Relaxed surfaces of Ta3GeC (Cmcm)

Miller indices refer to the conventional cell with roughly a = 3.3 Å, b = 10.5 Å, c = 8.3 Å. A slab's termination, or an adsorbate's site, needn't be the most stable one. Unless it was free, the lattice is the bulk crystal's, which may come from another functional.

A (130) slab (8 C, 8 Ge and 24 Ta atoms), relaxed in RPBE:
40
Lattice="7.3365 0 0 0 8.3642 0 0 0 23.3342" pbc="T T F"
Ge 2.061 6.273 7.3
C 5.051 0.044 7.931
Ge 0.809 2.091 7.897
C 5.051 4.138 7.931
Ta 7.178 4.669 7.925
Ta 4.688 6.273 7.906
Ta 7.178 7.878 7.925
Ta 2.952 0.484 8.345
Ta 2.952 3.698 8.345
Ta 5.519 2.091 8.454
Ge 7.069 6.273 9.918
Ta 2.384 6.273 10.076
Ta 4.951 4.632 10.286
Ta 4.951 7.915 10.286
C 2.776 0.003 10.488
C 2.776 4.179 10.488
Ta 0.624 0.45 10.628
Ta 0.624 3.732 10.628
Ta 3.24 2.091 10.855
Ge 5.899 2.091 10.992
Ge 4.717 6.273 12.342
Ta 0.04 6.273 12.479
Ta 2.655 4.632 12.706
Ta 2.655 7.915 12.706
C 0.503 4.185 12.846
C 0.503 8.361 12.846
Ta 5.665 0.449 13.048
Ta 5.665 3.733 13.048
Ta 0.896 2.091 13.258
Ge 3.547 2.091 13.416
Ta 5.097 6.273 14.88
Ta 0.328 4.666 14.99
Ta 0.328 7.88 14.99
Ta 3.438 0.487 15.409
Ta 5.928 2.091 15.428
Ta 3.438 3.696 15.409
C 5.565 4.226 15.403
Ge 2.471 6.273 15.437
C 5.565 8.32 15.403
Ge 1.218 2.091 16.035

A (130) slab with H added as an adsorbate (8 C, 8 Ge, 1 H and 24 Ta atoms), relaxed in RPBE with the first 20 atoms held:
41
Lattice="7.3365 0 0 0 8.3642 0 0 0 23.3342" pbc="T T F"
Ge 2.061 6.273 6.05
Ge 0.809 2.091 6.647
C 5.051 0.044 6.681
C 5.051 4.138 6.681
Ta 7.178 4.669 6.675
Ta 4.688 6.273 6.656
Ta 7.178 7.878 6.675
Ta 2.952 0.484 7.095
Ta 2.952 3.698 7.095
Ta 5.519 2.091 7.204
Ge 7.069 6.273 8.668
Ta 2.384 6.273 8.826
Ta 4.951 4.632 9.036
Ta 4.951 7.915 9.036
C 2.776 0.003 9.238
C 2.776 4.179 9.238
Ta 0.624 0.45 9.378
Ta 0.624 3.732 9.378
Ta 3.24 2.091 9.605
Ge 5.899 2.091 9.742
Ge 4.718 6.273 11.09
Ta 0.04 6.273 11.226
Ta 2.651 4.63 11.457
Ta 2.651 7.916 11.457
C 0.496 4.187 11.595
C 0.496 8.36 11.595
Ta 5.657 0.456 11.806
Ta 5.657 3.726 11.806
Ta 0.881 2.091 11.993
Ge 3.531 2.091 12.169
Ta 5.092 6.273 13.621
Ta 0.33 4.657 13.739
Ta 0.33 7.89 13.739
C 5.576 4.236 14.15
Ge 2.463 6.273 14.146
C 5.576 8.31 14.15
Ta 3.44 0.457 14.171
Ta 5.939 2.091 14.209
Ta 3.44 3.725 14.171
Ge 1.191 2.091 14.775
H 4.155 2.091 15.112

A (130) slab with H added as an adsorbate (8 C, 8 Ge, 1 H and 24 Ta atoms), relaxed in RPBE with the first 20 atoms held:
41
Lattice="7.3365 0 0 0 8.3642 0 0 0 23.3342" pbc="T T F"
Ge 2.061 6.273 6.05
Ge 0.809 2.091 6.647
C 5.051 0.044 6.681
C 5.051 4.138 6.681
Ta 7.178 4.669 6.675
Ta 4.688 6.273 6.656
Ta 7.178 7.878 6.675
Ta 2.952 0.484 7.095
Ta 2.952 3.698 7.095
Ta 5.519 2.091 7.204
Ge 7.069 6.273 8.668
Ta 2.384 6.273 8.826
Ta 4.951 4.632 9.036
Ta 4.951 7.915 9.036
C 2.776 0.003 9.238
C 2.776 4.179 9.238
Ta 0.624 0.45 9.378
Ta 0.624 3.732 9.378
Ta 3.24 2.091 9.605
Ge 5.899 2.091 9.742
Ge 4.722 6.273 11.108
Ta 0.042 6.273 11.23
Ta 2.651 4.629 11.457
Ta 2.651 7.917 11.457
C 0.503 4.192 11.611
C 0.503 8.355 11.611
Ta 5.671 0.45 11.796
Ta 5.671 3.732 11.796
Ta 0.895 2.091 12.001
Ge 3.543 2.091 12.157
Ta 5.117 6.273 13.651
Ta 0.33 4.673 13.76
Ta 0.33 7.874 13.76
Ta 3.426 0.477 14.143
Ta 3.426 3.705 14.143
C 5.534 4.184 14.124
C 5.534 8.362 14.124
Ta 5.949 2.091 14.187
Ge 2.496 6.273 14.176
H 6.901 6.273 14.649
Ge 1.219 2.091 14.79
